Relaxed structures from a DFT study of Mo on Se's site beside a vacancy of Se in the same plane in free-standing monolayer 2H-MoSe2

They can include metastable forms and reference structures, such as a clean host or a free molecule. Learned potentials proposed many of the starting structures, and made any amorphous part.

A slab (Mo37Se70, charge +1, net moment 1 μB), relaxed in HSE06:
107
Lattice="19.6876 0 0 -9.8438 17.05 0 0 0 19" pbc="T T F"
Se 0.02 1.849 7.605
Se -1.667 4.812 7.685
Se 16.339 1.861 7.807
Se 3.329 1.859 7.872
Se 1.603 4.794 7.866
Se 14.733 4.754 7.914
Se -3.319 7.614 7.895
Se 0.014 7.582 7.937
Se -8.185 16.073 7.92
Se 6.571 1.908 8.025
Se 13.131 1.913 8.025
Se 11.458 4.743 8.041
Se 4.88 4.758 8.044
Se 13.088 7.583 8.01
Se -4.939 10.431 8
Se -1.629 10.442 7.989
Se 11.458 10.416 8.043
Se -6.566 13.249 8.002
Se 9.825 13.244 8.023
Se -3.262 13.26 8.007
Se 0.027 13.265 8.041
Se -4.874 16.079 7.967
Se -1.611 16.108 8.031
Se 4.925 16.092 8.025
Se 8.203 16.094 7.95
Se 9.848 1.908 8.056
Se 8.176 4.747 8.075
Se 3.279 7.539 8.07
Se 6.538 7.571 8.093
Se 9.81 7.577 8.071
Se 1.66 10.405 8.051
Se 4.921 10.399 8.096
Se 8.181 10.407 8.082
Se 3.299 13.25 8.073
Se 6.57 13.253 8.068
Se 1.659 16.108 8.051
Mo -1.537 2.869 9.235
Mo 1.524 2.796 9.375
Mo 0.02 0.149 9.487
Mo -0.139 5.597 9.464
Mo -3.224 5.681 9.451
Mo 16.465 0.059 9.59
Mo 4.866 2.836 9.633
Mo 14.869 2.884 9.58
Mo 13.145 5.685 9.647
Mo -1.655 8.491 9.578
Mo 14.766 8.514 9.625
Mo -3.282 11.357 9.648
Mo -4.92 14.207 9.643
Mo 11.471 14.223 9.631
Mo -6.565 17.035 9.559
Mo 6.56 -0.001 9.656
Mo 9.859 0.009 9.697
Mo 13.162 0.023 9.68
Mo 8.191 2.843 9.705
Mo 11.505 2.858 9.693
Mo 3.172 5.605 9.671
Mo 6.517 5.671 9.729
Mo 9.835 5.684 9.718
Mo 1.611 8.475 9.674
Mo 4.895 8.495 9.746
Mo 8.184 8.517 9.74
Mo 11.475 8.523 9.695
Mo 0.001 11.352 9.676
Mo 3.277 11.352 9.728
Mo 6.562 11.37 9.738
Mo 9.835 11.373 9.706
Mo 13.119 11.368 9.668
Mo -1.633 14.206 9.676
Mo 1.657 14.214 9.706
Mo 4.946 14.227 9.709
Mo 8.232 14.254 9.673
Se 3.1 1.883 11.166
Se 16.719 2.053 11.18
Mo -0.222 2.287 11.164
Se 14.922 4.761 11.21
Se -0.097 7.428 11.21
Se -3.24 7.483 11.21
Se -8.241 16.203 11.203
Se 6.501 1.889 11.311
Se 9.858 1.903 11.347
Se 13.236 1.95 11.287
Se 1.21 4.497 11.271
Se 4.823 4.681 11.329
Se 11.528 4.747 11.339
Se 3.202 7.494 11.344
Se 13.156 7.569 11.308
Se -4.913 10.396 11.297
Se -1.654 10.361 11.28
Se 1.607 10.371 11.342
Se 11.495 10.426 11.341
Se -0.003 13.249 11.333
Se -6.573 13.287 11.296
Se -3.289 13.251 11.305
Se 9.862 13.304 11.327
Se -4.956 16.114 11.27
Se -1.649 16.105 11.324
Se 1.674 16.127 11.343
Se 5.003 16.176 11.302
Se 8.291 16.274 11.254
Se 8.183 4.725 11.367
Se 6.536 7.555 11.395
Se 9.851 7.575 11.372
Se 4.908 10.409 11.387
Se 8.208 10.428 11.382
Se 3.295 13.273 11.362
Se 6.601 13.311 11.356

A slab (Mo37Se70), relaxed in HSE06:
107
Lattice="19.6876 0 0 -9.8438 17.05 0 0 0 19" pbc="T T F"
Se 0.057 1.82 7.609
Se -1.668 4.813 7.7
Se 16.31 1.842 7.781
Se 3.361 1.841 7.878
Se 1.562 4.781 7.92
Se 14.753 4.768 7.932
Se -3.323 7.625 7.91
Se 0.009 7.599 7.938
Se 8.215 16.078 7.943
Se 6.587 1.899 8.031
Se 13.133 1.916 8.021
Se 11.468 4.744 8.048
Se 4.887 4.751 8.037
Se 13.095 7.584 8.029
Se -4.942 10.434 8.021
Se -1.636 10.457 7.995
Se 9.839 13.239 8.034
Se -6.569 13.256 8.028
Se -3.268 13.266 8.024
Se 0.022 13.267 8.044
Se -8.195 16.081 7.96
Se -4.875 16.076 7.986
Se -1.611 16.106 8.038
Se 1.655 16.106 8.047
Se 4.914 16.078 8.007
Se 9.856 1.906 8.058
Se 8.187 4.745 8.079
Se 3.27 7.539 8.072
Se 6.541 7.569 8.094
Se 9.82 7.576 8.082
Se 1.652 10.401 8.056
Se 4.917 10.392 8.092
Se 8.188 10.403 8.088
Se 11.466 10.415 8.061
Se 3.29 13.241 8.067
Se 6.567 13.24 8.06
Mo -1.529 2.831 9.203
Mo 1.561 2.752 9.399
Mo -0.005 0.148 9.512
Mo -3.184 5.714 9.466
Mo -0.222 5.692 9.506
Mo 16.459 0.026 9.569
Mo 4.886 2.835 9.634
Mo 14.868 2.885 9.572
Mo -4.919 8.517 9.645
Mo -1.653 8.514 9.587
Mo -6.548 17.042 9.584
Mo 9.863 0.007 9.7
Mo 13.162 0.018 9.669
Mo 8.203 2.84 9.708
Mo 11.512 2.855 9.695
Mo 3.189 5.606 9.664
Mo 6.521 5.666 9.727
Mo 9.843 5.681 9.725
Mo 13.15 5.685 9.656
Mo 1.6 8.474 9.681
Mo 4.892 8.494 9.742
Mo 8.187 8.514 9.744
Mo 11.48 8.523 9.711
Mo 3.275 11.348 9.725
Mo -3.284 11.366 9.663
Mo -0.001 11.359 9.681
Mo 6.558 11.362 9.734
Mo 9.837 11.37 9.717
Mo 13.12 11.372 9.69
Mo -4.919 14.211 9.666
Mo -1.63 14.209 9.685
Mo 1.655 14.212 9.704
Mo 4.938 14.217 9.696
Mo 8.228 14.236 9.667
Mo 11.469 14.225 9.657
Mo -3.276 17.045 9.668
Se 16.722 2.017 11.137
Mo -0.239 2.478 11.112
Se 3.139 1.886 11.182
Se 1.25 4.572 11.241
Se 14.949 4.763 11.209
Se -3.22 7.494 11.237
Se -8.254 16.224 11.223
Se 8.268 16.24 11.241
Se 6.516 1.89 11.316
Se 9.868 1.901 11.35
Se 13.248 1.945 11.28
Se 4.831 4.681 11.331
Se 11.535 4.74 11.347
Se -0.122 7.475 11.266
Se 3.203 7.49 11.343
Se 13.16 7.562 11.323
Se -4.909 10.399 11.316
Se -1.654 10.377 11.29
Se 1.607 10.372 11.343
Se -6.574 13.292 11.32
Se -3.284 13.256 11.32
Se 0.003 13.253 11.339
Se 6.591 13.302 11.347
Se 9.851 13.302 11.337
Se -4.947 16.117 11.292
Se -1.639 16.106 11.333
Se 1.681 16.125 11.339
Se 5 16.164 11.287
Se 8.187 4.723 11.367
Se 6.534 7.551 11.39
Se 9.851 7.571 11.379
Se 4.905 10.405 11.384
Se 8.203 10.424 11.384
Se 11.494 10.425 11.357
Se 3.295 13.269 11.356

A slab (Mo37Se70, charge -2, net moment 2 μB), relaxed in HSE06:
107
Lattice="19.6876 0 0 -9.8438 17.05 0 0 0 19" pbc="T T F"
Se 0.056 1.833 7.645
Se -1.628 4.826 7.666
Se 16.311 1.828 7.759
Se 1.62 4.793 7.846
Se 3.348 1.851 7.858
Se 14.748 4.739 7.883
Se -3.3 7.645 7.868
Se 0.013 7.632 7.903
Se -8.19 16.074 7.913
Se 8.201 16.063 7.905
Se 6.583 1.897 8.008
Se 9.85 1.898 8.037
Se 13.121 1.894 7.991
Se 4.898 4.75 8.01
Se 11.473 4.731 8.018
Se 3.28 7.562 8.032
Se 9.828 7.569 8.049
Se 13.109 7.578 7.991
Se -4.932 10.443 7.986
Se 1.651 10.424 8.025
Se 11.474 10.413 8.026
Se -1.634 10.468 7.971
Se 6.555 13.24 8.026
Se 9.839 13.238 8
Se -6.561 13.257 7.995
Se -3.268 13.275 8
Se 0.014 13.275 8.024
Se 3.282 13.25 8.042
Se -4.885 16.085 7.967
Se -1.62 16.108 8.02
Se 1.643 16.102 8.027
Se 4.903 16.075 7.98
Se 8.192 4.738 8.052
Se 6.548 7.57 8.062
Se 4.916 10.403 8.061
Se 8.19 10.403 8.054
Mo -1.569 2.867 9.197
Mo 1.583 2.825 9.375
Mo -3.212 5.702 9.403
Mo 16.44 0.016 9.545
Mo -0.01 0.076 9.474
Mo 14.848 2.85 9.542
Mo -0.12 5.69 9.451
Mo 13.146 0.006 9.648
Mo 4.891 2.831 9.609
Mo 3.205 5.634 9.628
Mo 13.161 5.673 9.615
Mo -4.909 8.525 9.601
Mo -1.653 8.532 9.56
Mo 1.615 8.504 9.644
Mo -3.281 11.376 9.637
Mo -8.212 14.221 9.618
Mo -4.919 14.213 9.64
Mo 8.215 14.223 9.629
Mo -6.563 17.039 9.56
Mo -3.281 17.048 9.649
Mo 9.855 0.003 9.681
Mo 8.2 2.836 9.685
Mo 11.509 2.844 9.668
Mo 6.531 5.669 9.695
Mo 9.849 5.675 9.693
Mo 4.9 8.504 9.706
Mo 8.195 8.513 9.709
Mo 11.49 8.518 9.672
Mo -6.561 11.371 9.655
Mo -0.002 11.371 9.659
Mo 3.273 11.359 9.697
Mo 6.558 11.363 9.7
Mo 9.843 11.366 9.679
Mo -1.636 14.213 9.667
Mo 1.647 14.214 9.684
Mo 4.93 14.215 9.67
Se 16.729 2.007 11.116
Mo -0.242 2.475 11.141
Se 3.12 1.897 11.155
Se 1.326 4.609 11.217
Se 14.956 4.737 11.172
Se -3.225 7.478 11.184
Se -0.096 7.479 11.215
Se -8.267 16.211 11.196
Se 8.268 16.227 11.205
Se 6.51 1.891 11.296
Se 9.866 1.9 11.327
Se 13.241 1.93 11.26
Se 4.836 4.691 11.294
Se 8.192 4.725 11.337
Se 11.549 4.737 11.31
Se 3.211 7.511 11.306
Se 9.862 7.569 11.341
Se 13.176 7.555 11.276
Se -4.906 10.397 11.281
Se -1.654 10.383 11.266
Se 1.61 10.384 11.316
Se 4.908 10.41 11.35
Se 8.208 10.425 11.345
Se 11.5 10.42 11.318
Se -6.576 13.29 11.287
Se -3.291 13.26 11.298
Se -0.004 13.257 11.32
Se 3.292 13.272 11.332
Se 6.589 13.3 11.316
Se 9.85 13.3 11.295
Se -4.96 16.121 11.267
Se -1.649 16.109 11.315
Se 1.671 16.122 11.322
Se 4.993 16.159 11.266
Se 6.54 7.556 11.355

A slab (Mo37Se70, charge +2), relaxed in rev-vdW-DF2:
107
Lattice="19.8217 0 0 -9.9108 17.1661 0 0 0 19" pbc="T T F"
Se 0.02 1.877 7.57
Se -1.682 4.86 7.64
Se 3.355 1.876 7.848
Se 16.451 1.863 7.787
Se 1.631 4.827 7.838
Se 14.833 4.804 7.888
Se 0.023 7.638 7.911
Se -3.346 7.654 7.88
Se -8.231 16.179 7.888
Se -4.903 16.19 7.944
Se 6.619 1.925 8.002
Se 9.914 1.925 8.036
Se 13.214 1.928 8.006
Se 4.915 4.795 8.027
Se 11.533 4.782 8.023
Se 13.174 7.638 7.991
Se -4.971 10.498 7.98
Se -1.638 10.508 7.971
Se 1.678 10.48 8.035
Se 11.533 10.488 8.023
Se -6.607 13.336 7.979
Se -3.28 13.347 7.986
Se 9.886 13.338 8.007
Se 0.032 13.354 8.025
Se -1.618 16.219 8.01
Se 1.674 16.219 8.035
Se 4.959 16.198 8.019
Se 8.255 16.213 7.954
Se 8.23 4.784 8.058
Se 3.308 7.594 8.058
Se 6.582 7.627 8.08
Se 9.874 7.633 8.054
Se 4.958 10.472 8.087
Se 8.235 10.481 8.069
Se 3.328 13.342 8.064
Se 6.616 13.346 8.061
Mo -1.569 2.916 9.221
Mo 1.535 2.824 9.369
Mo -0.132 5.624 9.45
Mo 0.047 0.166 9.5
Mo -3.243 5.694 9.46
Mo 16.569 0.076 9.608
Mo 4.9 2.855 9.634
Mo 14.979 2.913 9.573
Mo -1.665 8.535 9.578
Mo 14.865 8.571 9.632
Mo -8.27 14.321 9.63
Mo -4.951 14.303 9.643
Mo -6.613 17.151 9.555
Mo 6.608 0.003 9.657
Mo 9.929 0.012 9.702
Mo 13.254 0.028 9.69
Mo 8.246 2.866 9.71
Mo 11.582 2.882 9.698
Mo 3.19 5.64 9.68
Mo 6.562 5.712 9.739
Mo 9.9 5.727 9.725
Mo 13.235 5.727 9.655
Mo 1.622 8.536 9.68
Mo 11.551 8.584 9.701
Mo -3.303 11.431 9.651
Mo 0.004 11.426 9.682
Mo 3.303 11.432 9.742
Mo 13.208 11.444 9.671
Mo 9.903 11.454 9.713
Mo -1.642 14.303 9.679
Mo 1.671 14.313 9.716
Mo 4.984 14.326 9.727
Mo 8.288 14.357 9.689
Mo 4.931 8.556 9.76
Mo 8.24 8.578 9.75
Mo 6.609 11.45 9.754
Mo -0.234 2.22 11.124
Se 3.121 1.9 11.188
Se 16.813 2.09 11.214
Se 15.019 4.792 11.238
Se -3.265 7.525 11.226
Se -0.09 7.462 11.226
Se -8.283 16.303 11.231
Se 6.545 1.903 11.337
Se 13.33 1.975 11.312
Se 1.184 4.501 11.302
Se 13.241 7.625 11.338
Se -1.665 10.42 11.305
Se -4.946 10.469 11.325
Se -3.31 13.34 11.33
Se -6.614 13.377 11.32
Se -4.989 16.227 11.289
Se -1.659 16.217 11.35
Se 5.033 16.292 11.343
Se 8.349 16.394 11.297
Se 9.924 1.919 11.375
Se 4.854 4.712 11.356
Se 8.24 4.758 11.397
Se 11.603 4.782 11.367
Se 3.222 7.543 11.374
Se 6.583 7.607 11.43
Se 9.918 7.629 11.404
Se 1.618 10.441 11.375
Se 4.944 10.482 11.425
Se 8.269 10.5 11.417
Se 11.575 10.5 11.371
Se -0.004 13.338 11.362
Se 3.318 13.365 11.4
Se 6.65 13.403 11.397
Se 9.935 13.397 11.357
Se 1.685 16.241 11.374

A slab (Mo37Se70, charge +1, net moment 1 μB), relaxed in rev-vdW-DF2:
107
Lattice="19.8217 0 0 -9.9108 17.1661 0 0 0 19" pbc="T T F"
Se 0.034 1.86 7.578
Se -1.68 4.852 7.666
Se 16.442 1.865 7.779
Se 3.369 1.866 7.853
Se 1.613 4.824 7.857
Se 14.841 4.797 7.9
Se 0.016 7.641 7.921
Se -3.343 7.667 7.887
Se -8.242 16.188 7.916
Se 8.264 16.204 7.938
Se 6.626 1.918 8.006
Se 9.919 1.921 8.038
Se 13.218 1.927 8.003
Se 4.921 4.79 8.021
Se 11.541 4.779 8.025
Se 13.182 7.637 8
Se -4.971 10.504 7.992
Se -1.641 10.512 7.979
Se 1.671 10.476 8.037
Se 11.54 10.489 8.032
Se -6.609 13.342 7.994
Se 6.614 13.34 8.05
Se 9.897 13.337 8.01
Se -3.284 13.35 7.998
Se 0.027 13.353 8.027
Se -4.905 16.187 7.955
Se -1.62 16.216 8.016
Se 1.67 16.216 8.032
Se 4.956 16.196 8.003
Se 8.238 4.781 8.058
Se 3.303 7.595 8.054
Se 6.586 7.625 8.076
Se 9.882 7.631 8.057
Se 4.956 10.47 8.08
Se 8.241 10.479 8.068
Se 3.321 13.338 8.057
Mo -1.548 2.885 9.221
Mo 1.555 2.806 9.38
Mo 0.019 0.166 9.507
Mo -3.233 5.723 9.465
Mo -0.155 5.656 9.477
Mo 16.573 0.058 9.589
Mo 4.91 2.854 9.634
Mo 14.972 2.904 9.576
Mo -1.665 8.547 9.59
Mo 14.869 8.574 9.641
Mo -8.27 14.325 9.645
Mo -6.602 17.155 9.571
Mo 6.61 -0.001 9.664
Mo 9.93 0.009 9.703
Mo 13.251 0.023 9.681
Mo 8.253 2.863 9.71
Mo 11.586 2.878 9.698
Mo 3.2 5.642 9.672
Mo 6.566 5.709 9.733
Mo 9.906 5.724 9.725
Mo 13.238 5.724 9.657
Mo 1.62 8.535 9.683
Mo 8.243 8.577 9.748
Mo 11.556 8.583 9.706
Mo -3.304 11.435 9.662
Mo 0.003 11.429 9.687
Mo 3.301 11.429 9.736
Mo 6.608 11.447 9.745
Mo 13.21 11.448 9.683
Mo 9.905 11.453 9.716
Mo -4.951 14.305 9.657
Mo -1.641 14.303 9.685
Mo 1.669 14.31 9.713
Mo 4.979 14.322 9.713
Mo 8.285 14.348 9.678
Mo 4.93 8.555 9.752
Mo -0.218 2.344 11.145
Se 3.139 1.901 11.195
Se 16.83 2.068 11.193
Se 15.03 4.79 11.237
Se -3.259 7.532 11.247
Se -8.298 16.324 11.24
Se 6.552 1.904 11.339
Se 13.332 1.964 11.31
Se 1.239 4.546 11.288
Se -0.096 7.483 11.253
Se 13.246 7.62 11.342
Se -1.663 10.43 11.314
Se -4.945 10.47 11.335
Se -3.308 13.343 11.34
Se -6.617 13.382 11.333
Se -4.984 16.228 11.304
Se 5.036 16.287 11.326
Se 8.338 16.376 11.278
Se 9.93 1.917 11.375
Se 4.861 4.714 11.354
Se 8.242 4.758 11.394
Se 11.609 4.777 11.369
Se 3.227 7.542 11.371
Se 6.583 7.605 11.422
Se 9.92 7.627 11.403
Se 1.621 10.441 11.374
Se 4.944 10.48 11.417
Se 8.265 10.5 11.412
Se 11.574 10.499 11.376
Se 0 13.34 11.365
Se 3.32 13.364 11.391
Se 6.645 13.401 11.384
Se 9.926 13.398 11.358
Se -1.655 16.217 11.355
Se 1.689 16.238 11.37

A slab (Mo37Se70), relaxed in rev-vdW-DF2:
107
Lattice="19.8217 0 0 -9.9108 17.1661 0 0 0 19" pbc="T T F"
Se 0.056 1.837 7.584
Se -1.681 4.846 7.671
Se 16.424 1.857 7.762
Se 3.386 1.855 7.855
Se 1.579 4.813 7.898
Se 14.851 4.8 7.91
Se -3.344 7.681 7.89
Se 0.008 7.652 7.921
Se -8.25 16.195 7.942
Se 8.268 16.191 7.926
Se 6.633 1.913 8.012
Se 9.922 1.92 8.04
Se 13.22 1.928 8
Se 4.92 4.784 8.017
Se 11.546 4.777 8.027
Se 13.186 7.637 8.008
Se -4.974 10.509 8.002
Se -1.647 10.526 7.98
Se 1.663 10.474 8.039
Se 11.544 10.489 8.042
Se -6.612 13.349 8.008
Se 3.313 13.333 8.05
Se 6.611 13.332 8.041
Se 9.906 13.334 8.015
Se -3.29 13.357 8.007
Se 0.021 13.357 8.027
Se -4.908 16.187 7.966
Se -1.623 16.216 8.02
Se 1.664 16.215 8.028
Se 4.948 16.191 7.989
Se 8.242 4.778 8.06
Se 3.293 7.595 8.052
Se 6.586 7.622 8.076
Se 9.887 7.629 8.063
Se 4.95 10.465 8.074
Se 8.244 10.476 8.069
Mo -1.539 2.861 9.202
Mo 1.576 2.771 9.398
Mo -0.007 0.157 9.515
Mo -0.219 5.72 9.507
Mo -3.207 5.751 9.465
Mo 16.569 0.034 9.573
Mo 4.919 2.853 9.636
Mo 14.97 2.902 9.571
Mo -4.951 8.578 9.648
Mo -1.666 8.568 9.594
Mo -6.591 17.162 9.586
Mo 9.929 0.008 9.704
Mo 13.248 0.019 9.672
Mo 8.258 2.86 9.713
Mo 11.589 2.876 9.698
Mo 3.209 5.645 9.666
Mo 6.566 5.705 9.73
Mo 9.91 5.72 9.728
Mo 13.24 5.722 9.658
Mo 1.611 8.535 9.685
Mo 4.925 8.554 9.746
Mo 8.243 8.574 9.748
Mo 11.559 8.582 9.713
Mo -3.306 11.444 9.669
Mo -0.002 11.437 9.688
Mo 3.297 11.427 9.73
Mo 6.603 11.441 9.739
Mo -6.612 11.452 9.694
Mo 9.904 11.451 9.72
Mo -8.272 14.327 9.66
Mo -4.953 14.309 9.67
Mo -1.642 14.306 9.69
Mo 1.666 14.31 9.709
Mo 4.972 14.316 9.701
Mo 8.281 14.338 9.67
Mo -3.299 17.162 9.672
Mo -0.228 2.469 11.129
Se 3.16 1.902 11.209
Se 16.839 2.041 11.166
Se 15.052 4.793 11.231
Se -8.312 16.339 11.247
Se 6.559 1.904 11.342
Se 13.339 1.96 11.304
Se 1.258 4.594 11.266
Se -3.247 7.542 11.262
Se -0.117 7.518 11.289
Se 13.251 7.614 11.347
Se -1.665 10.446 11.318
Se -4.944 10.471 11.343
Se -3.307 13.348 11.348
Se -6.619 13.385 11.346
Se -4.981 16.229 11.319
Se 5.034 16.279 11.313
Se 8.323 16.356 11.268
Se 9.935 1.915 11.376
Se 4.863 4.714 11.355
Se 8.243 4.757 11.394
Se 11.615 4.773 11.372
Se 3.224 7.541 11.368
Se 6.579 7.603 11.416
Se 9.92 7.625 11.404
Se 1.618 10.443 11.371
Se 4.939 10.477 11.411
Se 8.26 10.497 11.41
Se 11.572 10.498 11.382
Se 0.002 13.344 11.367
Se 3.318 13.362 11.383
Se 6.636 13.396 11.374
Se 9.918 13.398 11.361
Se -1.651 16.217 11.36
Se 1.691 16.237 11.366

A slab (Mo37Se70, charge -1, net moment 1 μB), relaxed in rev-vdW-DF2:
107
Lattice="19.8217 0 0 -9.9108 17.1661 0 0 0 19" pbc="T T F"
Se 0.049 1.838 7.596
Se -1.67 4.844 7.638
Se 3.372 1.861 7.849
Se 16.439 1.859 7.769
Se 1.59 4.826 7.866
Se 14.864 4.79 7.908
Se -3.336 7.687 7.869
Se 0.009 7.666 7.895
Se -8.247 16.186 7.915
Se 8.266 16.181 7.902
Se 6.628 1.915 8.008
Se 9.924 1.92 8.04
Se 13.228 1.925 8.001
Se 4.922 4.781 8.008
Se 11.553 4.771 8.025
Se 3.296 7.6 8.033
Se 13.192 7.63 7.996
Se -4.969 10.511 7.984
Se -1.645 10.541 7.957
Se 1.664 10.484 8.021
Se 11.549 10.482 8.026
Se -6.607 13.347 7.99
Se 3.311 13.34 8.038
Se 6.605 13.329 8.025
Se 9.906 13.326 7.997
Se -3.288 13.366 7.992
Se 0.022 13.368 8.016
Se -4.911 16.194 7.957
Se -1.623 16.224 8.014
Se 1.667 16.221 8.026
Se 4.952 16.196 7.985
Se 8.244 4.773 8.057
Se 6.587 7.617 8.067
Se 9.891 7.621 8.054
Se 4.949 10.466 8.06
Se 8.244 10.47 8.055
Mo -1.525 2.889 9.212
Mo 1.56 2.802 9.376
Mo -3.186 5.756 9.443
Mo -0.005 0.112 9.499
Mo -0.207 5.724 9.473
Mo 16.581 0.025 9.568
Mo 4.911 2.852 9.628
Mo 14.976 2.892 9.574
Mo 3.209 5.656 9.649
Mo 13.249 5.719 9.649
Mo -4.944 8.58 9.628
Mo -1.666 8.589 9.568
Mo -8.269 14.32 9.639
Mo 8.277 14.327 9.65
Mo -6.602 17.157 9.573
Mo 9.929 0.008 9.701
Mo 13.25 0.018 9.671
Mo 8.256 2.858 9.71
Mo 11.595 2.872 9.698
Mo 6.565 5.702 9.723
Mo 9.914 5.715 9.723
Mo 1.615 8.544 9.662
Mo 4.924 8.555 9.732
Mo 8.245 8.57 9.736
Mo 11.564 8.578 9.7
Mo -6.607 11.45 9.675
Mo -0.002 11.446 9.67
Mo 3.296 11.432 9.715
Mo 6.603 11.439 9.723
Mo 9.908 11.444 9.701
Mo -3.302 11.452 9.65
Mo -4.952 14.311 9.655
Mo -1.642 14.312 9.68
Mo 1.666 14.315 9.7
Mo 4.972 14.314 9.69
Mo -3.302 17.164 9.665
Se 3.128 1.906 11.19
Se 16.853 2.033 11.159
Mo -0.242 2.451 11.159
Se 1.242 4.596 11.231
Se 15.075 4.795 11.216
Se -3.235 7.546 11.24
Se -8.317 16.326 11.235
Se 6.549 1.905 11.336
Se 13.344 1.956 11.305
Se 4.853 4.716 11.344
Se -0.118 7.524 11.256
Se 13.262 7.615 11.331
Se -4.937 10.472 11.323
Se -1.663 10.453 11.299
Se -6.619 13.383 11.327
Se -3.309 13.351 11.333
Se 9.919 13.391 11.339
Se -4.99 16.231 11.306
Se 5.044 16.274 11.306
Se 8.34 16.342 11.254
Se 9.935 1.915 11.373
Se 8.242 4.757 11.387
Se 11.624 4.773 11.366
Se 3.22 7.547 11.351
Se 6.577 7.604 11.404
Se 9.924 7.624 11.392
Se 1.617 10.447 11.352
Se 4.938 10.478 11.395
Se 8.262 10.496 11.393
Se 11.577 10.496 11.364
Se 0.001 13.347 11.355
Se 3.318 13.362 11.372
Se 6.638 13.391 11.359
Se -1.655 16.219 11.354
Se 1.692 16.236 11.363

A slab (Mo37Se70, charge -2), relaxed in r2SCAN+rVV10:
107
Lattice="19.822 0 0 -9.911 17.1663 0 0 0 19" pbc="T T F"
Se 0.05 1.844 7.622
Se -1.653 4.864 7.665
Se 16.427 1.852 7.763
Se 1.634 4.819 7.838
Se 3.371 1.858 7.862
Se 14.833 4.773 7.884
Se -3.325 7.694 7.879
Se 0.011 7.692 7.898
Se -8.246 16.186 7.923
Se 8.261 16.179 7.912
Se 6.629 1.909 8.016
Se 9.918 1.912 8.047
Se 13.215 1.912 8.002
Se 4.938 4.777 8.008
Se 11.545 4.765 8.028
Se 3.304 7.609 8.033
Se 13.194 7.629 8.001
Se -4.965 10.512 7.997
Se -1.645 10.543 7.973
Se 1.665 10.494 8.032
Se 11.553 10.484 8.039
Se -6.605 13.348 8.006
Se 6.604 13.331 8.037
Se 9.908 13.329 8.011
Se -3.288 13.366 8.01
Se 0.018 13.367 8.033
Se -4.913 16.192 7.973
Se -1.627 16.219 8.03
Se 1.66 16.215 8.037
Se 4.946 16.193 7.993
Se 8.247 4.769 8.063
Se 6.593 7.62 8.072
Se 9.893 7.621 8.061
Se 4.951 10.473 8.07
Se 8.247 10.474 8.067
Se 3.309 13.343 8.052
Mo -1.555 2.895 9.2
Mo 1.568 2.828 9.368
Mo -3.255 5.717 9.408
Mo -0.115 5.722 9.44
Mo -0.008 0.097 9.489
Mo 16.573 0.026 9.559
Mo 4.92 2.853 9.619
Mo 14.958 2.89 9.553
Mo 3.23 5.657 9.626
Mo 13.245 5.708 9.633
Mo -4.944 8.579 9.616
Mo -1.661 8.596 9.568
Mo -8.268 14.322 9.636
Mo 8.275 14.328 9.646
Mo -6.604 17.155 9.571
Mo 9.925 0.004 9.699
Mo 13.242 0.011 9.664
Mo 8.256 2.854 9.703
Mo 11.587 2.865 9.686
Mo 6.573 5.703 9.711
Mo 9.913 5.713 9.713
Mo 1.623 8.552 9.65
Mo 4.931 8.558 9.72
Mo 8.249 8.57 9.728
Mo 11.566 8.575 9.691
Mo -6.604 11.449 9.674
Mo -0.003 11.448 9.671
Mo 3.298 11.436 9.712
Mo 6.604 11.442 9.719
Mo 9.91 11.445 9.699
Mo -3.3 11.454 9.652
Mo -4.951 14.312 9.657
Mo -1.644 14.311 9.683
Mo 1.662 14.314 9.701
Mo 4.97 14.315 9.687
Mo -3.303 17.163 9.664
Se 16.846 2.04 11.138
Mo -0.262 2.5 11.141
Se 3.126 1.913 11.16
Se 1.289 4.613 11.219
Se 15.056 4.774 11.203
Se -3.242 7.516 11.193
Se -0.098 7.516 11.221
Se -8.321 16.33 11.217
Se 8.336 16.349 11.228
Se 6.549 1.905 11.316
Se 13.339 1.95 11.277
Se 4.861 4.718 11.316
Se 11.623 4.768 11.337
Se 3.226 7.545 11.318
Se 13.266 7.605 11.3
Se 1.62 10.446 11.332
Se -4.935 10.465 11.304
Se -1.662 10.452 11.286
Se 11.579 10.492 11.344
Se 0 13.347 11.342
Se -6.62 13.382 11.311
Se -3.31 13.35 11.322
Se 6.637 13.394 11.34
Se 9.918 13.394 11.321
Se -4.992 16.232 11.29
Se -1.657 16.219 11.339
Se 1.688 16.234 11.346
Se 5.04 16.278 11.285
Se 9.934 1.913 11.352
Se 8.244 4.754 11.363
Se 6.58 7.604 11.378
Se 9.927 7.621 11.368
Se 4.94 10.477 11.373
Se 8.263 10.496 11.372
Se 3.318 13.363 11.355
